Relaxed structures: P-3m1 MgCl2(0001) on P-3m1 PtS2(0001)

1 cell of MgCl2(0001) on 1 of PtS2(0001), with [2-1-10] along [11-20]; the film is strained by −1.6% and −1.6% in the plane and +2.5% along its normal. The learned potential PET-MAD placed the film on the substrate, for up to three pairs of terminations. DFT then relaxed up to 6 Å on each side of the interface, with the rest of the substrate held and the rest of the film rigid, and the same atoms of each slab alone.

The interface (8 Cl, 4 Mg, 5 Pt and 10 S atoms), relaxed in r2SCAN+rVV10:
27
Lattice="3.5561 0 0 -1.7781 3.0797 0 0 0 60.48" pbc="T T F"
S 1.774 1.02 7.074
Pt 1.774 3.072 8.311
S -0.004 2.048 9.524
S 1.778 1.027 12.157
Pt 0 0 13.382
S 0 2.053 14.608
S 1.778 1.027 17.251
Pt 0 0 18.476
S 0 2.053 19.701
S 1.778 1.027 22.344
Pt 0 0 23.57
S 0 2.053 24.795
S 1.78 1.023 27.413
Pt 1.78 3.076 28.63
S 0.001 2.049 29.86
Cl 1.77 1.013 32.865
Mg -0.008 2.039 34.252
Cl 1.77 3.065 35.645
Cl -0.017 2.029 38.751
Mg 1.761 3.056 40.143
Cl 1.761 1.003 41.536
Cl -0.017 2.029 44.742
Mg 1.761 3.056 46.135
Cl 1.761 1.003 47.528
Cl -0.013 2.028 50.638
Mg 1.763 3.054 52.022
Cl 1.766 1.001 53.42

The strained slab of P-3m1 MgCl2(0001) alone (8 Cl and 4 Mg atoms), relaxed in r2SCAN+rVV10:
12
Lattice="3.5561 0 0 -1.7781 3.0797 0 0 0 34.56" pbc="T T F"
Cl 1.761 1.004 6.979
Mg -0.015 2.031 8.378
Cl 1.766 3.056 9.766
Cl -0.019 2.027 12.911
Mg 1.759 3.054 14.303
Cl 1.759 1 15.696
Cl -0.019 2.027 18.902
Mg 1.759 3.054 20.295
Cl 1.759 1 21.688
Cl -0.015 2.025 24.798
Mg 1.761 3.051 26.183
Cl 1.764 0.999 27.581
